Relaxed structures: Cmcm V2B3(010) on Fm-3m Ni(111)

3 cells of V2B3(010) on 5 of Ni(111), with [101] along [1-21]; the film is strained by +0.5% and −3.6% in the plane and +0.7% along its normal. The learned potential PET-MAD placed the film on the substrate, for up to three pairs of terminations. DFT then relaxed up to 6 Å on each side of the interface, with the rest of the substrate held and the rest of the film rigid, and the same atoms of each slab alone.

The interface (36 B, 30 Ni and 24 V atoms), relaxed in r2SCAN+rVV10:
90
Lattice="0 4.2486 0 -6.1324 -2.1243 0 0 0 43.2" pbc="T T F"
Ni -4.906 -1.416 7.259
Ni -3.679 0.708 7.259
Ni -1.226 0.708 7.259
Ni -2.453 2.832 7.259
Ni 0 2.832 7.259
Ni -3.679 -0.708 9.262
Ni -4.906 1.416 9.262
Ni -2.453 1.416 9.262
Ni 0 1.416 9.262
Ni -1.226 3.541 9.262
Ni -4.906 0 11.265
Ni -2.453 0 11.265
Ni 0 0 11.265
Ni -3.679 2.124 11.265
Ni -1.226 2.124 11.265
Ni -4.909 -1.415 13.254
Ni -3.681 0.708 13.265
Ni -1.227 0.713 13.253
Ni -2.45 2.833 13.262
Ni -0.001 2.839 13.251
Ni -3.685 -0.725 15.247
Ni -0.004 1.433 15.232
Ni -1.225 3.557 15.246
Ni -4.914 1.425 15.254
Ni -2.453 1.412 15.254
Ni -4.919 -0.005 17.245
Ni -1.203 2.159 17.249
Ni -2.471 -0.053 17.263
Ni -0.013 0.058 17.268
Ni -3.674 2.048 17.293
V -3.897 -1.014 19.291
V -5.949 1.05 19.289
V -1.856 1.082 19.285
B -5.95 -1.057 20.015
B -3.897 1.099 20.012
B -1.857 3.209 20.019
B -2.875 0.032 20.915
B -4.923 2.146 20.904
B -0.84 2.137 20.914
V -4.923 0.022 21.793
V -0.834 0.02 21.794
V -2.881 2.15 21.795
B -2.879 0.025 22.657
B -4.923 2.147 22.655
B -0.836 2.146 22.657
B -5.945 -1.04 23.529
B -3.901 1.086 23.529
B -1.857 3.21 23.529
V -3.901 -1.039 24.394
V -5.945 1.085 24.394
V -1.857 1.085 24.394
B -5.946 -1.039 25.26
B -3.902 1.085 25.26
B -1.857 3.21 25.26
B -2.879 0.023 26.201
B -4.923 2.148 26.201
B -0.835 2.148 26.201
V -4.923 0.023 26.886
V -0.835 0.023 26.886
V -2.879 2.148 26.886
V -2.881 0.023 28.525
V -4.925 2.147 28.525
V -0.836 2.147 28.525
B -4.925 0.022 29.211
B -0.836 0.022 29.211
B -2.88 2.146 29.211
B -3.901 -1.039 30.152
B -5.945 1.085 30.152
B -1.857 1.085 30.152
V -5.946 -1.039 31.018
V -3.901 1.085 31.018
V -1.857 3.21 31.018
B -3.902 -1.039 31.884
B -5.946 1.085 31.884
B -1.858 1.085 31.884
B -4.924 0.023 32.746
B -0.836 0.023 32.746
B -2.88 2.148 32.746
V -2.879 0.024 33.575
V -4.923 2.148 33.575
V -0.835 2.148 33.575
B -4.924 0.023 34.485
B -0.836 0.023 34.485
B -2.88 2.147 34.485
B -3.903 -1.043 35.45
B -5.947 1.082 35.45
B -1.859 1.082 35.45
V -5.947 -1.04 35.992
V -3.903 1.084 35.992
V -1.859 3.209 35.992

The strained slab of Cmcm V2B3(010) alone (36 B and 24 V atoms), relaxed in r2SCAN+rVV10:
60
Lattice="0 4.2486 0 -6.1324 -2.1243 0 0 0 30.24" pbc="T T F"
V -3.898 -1.035 6.775
V -5.942 1.089 6.775
V -1.854 1.089 6.775
B -5.942 -1.035 7.375
B -3.898 1.089 7.375
B -1.853 3.213 7.375
B -2.875 0.027 8.312
B -4.919 2.152 8.312
B -0.831 2.152 8.312
V -4.92 0.027 9.207
V -0.831 0.027 9.207
V -2.876 2.152 9.207
B -2.876 0.027 10.065
B -4.92 2.151 10.065
B -0.831 2.151 10.065
B -5.942 -1.035 10.936
B -3.898 1.089 10.936
B -1.853 3.214 10.936
V -3.897 -1.035 11.805
V -5.942 1.089 11.805
V -1.853 1.089 11.805
B -5.942 -1.035 12.671
B -3.898 1.089 12.671
B -1.854 3.214 12.671
B -2.876 0.027 13.612
B -4.92 2.152 13.612
B -0.832 2.152 13.612
V -4.92 0.027 14.297
V -0.832 0.027 14.297
V -2.876 2.152 14.297
V -2.877 0.027 15.936
V -4.921 2.151 15.936
V -0.833 2.151 15.936
B -4.921 0.026 16.622
B -0.833 0.026 16.622
B -2.877 2.15 16.622
B -3.897 -1.035 17.563
B -5.941 1.089 17.563
B -1.853 1.089 17.563
V -5.942 -1.035 18.429
V -3.898 1.089 18.429
V -1.854 3.214 18.429
B -3.898 -1.035 19.295
B -5.942 1.089 19.295
B -1.854 1.089 19.295
B -4.92 0.027 20.157
B -0.832 0.027 20.157
B -2.876 2.151 20.157
V -2.876 0.028 20.987
V -4.92 2.152 20.987
V -0.831 2.152 20.987
B -4.921 0.027 21.896
B -0.833 0.027 21.896
B -2.877 2.151 21.896
B -3.899 -1.039 22.861
B -5.943 1.086 22.861
B -1.855 1.086 22.861
V -5.944 -1.036 23.403
V -3.9 1.089 23.403
V -1.855 3.213 23.403
